Relaxed surfaces of La3AlC3 (P21/c)

Miller indices refer to the conventional cell with roughly a = 3.7 Å, b = 12.1 Å, c = 11.7 Å, beta = 96.7°. A slab's termination, or an adsorbate's site, needn't be the most stable one. Unless it was free, the lattice is the bulk crystal's, which may come from another functional.

A (001) slab with AlCLa3 beyond the crystal's formula (6 Al, 16 C and 18 La atoms, net moment 1.8 μB), relaxed in r2SCAN:
40
Lattice="3.7394 0 0 0 12.1266 0 0 0 32.3521" pbc="T T F"
La 0.633 9.908 8.111
La 0.616 5.908 8.826
La 2.509 1.459 9.341
C 2.481 10.432 9.656
C 2.496 4.26 9.924
Al 2.486 8.44 10.215
C 0.608 7.638 10.732
Al 0.614 3.543 10.859
C 0.641 1.479 10.983
La 0.744 11.021 11.484
La 2.49 5.796 11.958
C 0.614 4.151 12.845
La 2.447 2.274 13.034
La 0.298 8.437 13.574
C 2.144 10.422 13.755
La 0.255 11.809 14.886
La 2.008 4.848 15.215
C 2.129 7.503 15.307
C 2.104 2.045 15.751
Al 2.151 9.523 15.781
Al 0.217 2.603 16.571
C 0.264 10.082 16.601
C 0.239 4.623 17.045
La 0.361 7.279 17.137
La 2.114 0.317 17.466
C 0.224 1.705 18.597
La 2.071 3.69 18.778
La 3.661 9.852 19.318
C 1.754 7.975 19.507
La 3.618 6.331 20.394
La 1.624 1.106 20.868
C 1.727 10.647 21.37
Al 1.755 8.583 21.493
C 1.761 4.488 21.62
Al 3.622 3.686 22.138
C 3.612 7.866 22.428
C 3.627 1.695 22.696
La 3.599 10.667 23.011
La 1.753 6.219 23.526
La 1.736 2.219 24.241

A (001) slab with C2La4 beyond the crystal's formula (4 Al, 14 C and 16 La atoms, net moment 1.2 μB), relaxed in r2SCAN:
34
Lattice="3.7394 0 0 0 12.1266 0 0 0 31.5134" pbc="T T F"
La 3.526 11.175 8.399
C 1.651 0.676 9.069
La 3.514 2.305 9.539
La 1.67 8.314 10.46
C 3.532 10.181 10.59
La 1.654 11.831 11.459
La 3.549 5.035 11.89
C 3.508 2.113 12.142
C 3.529 7.52 12.253
Al 3.532 9.54 12.652
Al 1.63 2.692 13.016
C 1.669 4.692 13.531
C 1.652 10.099 13.494
La 3.496 0.428 14.038
La 1.776 7.318 14.021
C 1.623 1.839 15.009
La 3.441 3.783 15.377
La 0.984 9.847 16.136
C 2.801 7.902 16.504
La 2.649 1.254 17.493
La 0.928 6.492 17.475
C 2.772 4.036 18.019
C 2.756 10.755 17.982
Al 2.795 8.756 18.498
Al 0.893 3.476 18.862
C 0.896 1.457 19.26
C 0.917 8.177 19.371
La 0.875 11.099 19.623
La 2.77 5.768 20.055
C 0.893 4.118 20.924
La 2.755 2.25 21.054
La 0.911 8.368 21.975
C 2.773 6.74 22.444
La 0.898 5.112 23.114

A (001) slab with La4 beyond the crystal's formula (4 Al, 12 C and 16 La atoms, net moment 0.8 μB), relaxed in r2SCAN:
32
Lattice="3.7394 0 0 0 12.1266 0 0 0 31.0417" pbc="T T F"
La 3.5 10.728 8.056
La 3.451 2.442 9.657
La 1.632 8.183 10.177
C 3.492 10.053 10.234
La 1.618 11.782 10.924
La 3.507 5.045 11.664
C 3.462 2.018 12.004
C 3.489 7.522 12.029
Al 3.492 9.562 12.309
Al 1.588 2.633 12.824
C 1.612 10.283 13.068
C 1.619 4.651 13.355
La 1.735 7.321 13.791
La 3.464 0.31 13.879
C 1.587 1.805 14.837
La 3.419 3.752 15.123
La 1.005 9.815 15.919
C 2.838 7.868 16.205
La 0.96 6.374 17.163
La 2.689 1.258 17.25
C 2.806 10.714 17.687
C 2.812 4.22 17.973
Al 2.836 8.696 18.218
Al 0.932 3.499 18.732
C 0.936 1.458 19.013
C 0.963 8.082 19.038
La 0.918 11.109 19.378
La 2.807 5.718 20.117
C 0.932 3.99 20.807
La 2.793 2.12 20.864
La 0.974 8.506 21.385
La 0.925 4.665 22.986

A (001) slab (4 Al, 12 C and 12 La atoms, net moment 0.4 μB), relaxed in r2SCAN:
28
Lattice="3.7394 0 0 0 12.1266 0 0 0 26.541" pbc="T T F"
La 1.683 8.479 7.972
C 3.508 10.36 8.185
La 1.638 11.967 8.566
La 3.506 4.704 9.369
C 3.501 7.556 9.651
C 3.464 1.923 9.943
Al 3.513 9.644 10.107
Al 1.592 2.49 10.692
C 1.63 10.289 10.904
C 1.621 4.558 10.979
La 1.762 7.239 11.383
La 3.46 0.229 11.752
C 1.597 1.779 12.721
La 3.417 3.661 12.902
La 1.008 9.724 13.639
C 2.827 7.842 13.82
La 0.964 6.293 14.789
La 2.663 1.176 15.158
C 2.795 4.226 15.637
C 2.803 10.622 15.562
Al 2.833 8.553 15.849
Al 0.912 3.58 16.434
C 0.961 7.986 16.598
C 0.924 1.493 16.89
La 0.918 10.768 17.172
La 2.787 5.904 17.975
C 0.917 4.297 18.356
La 2.742 2.416 18.569
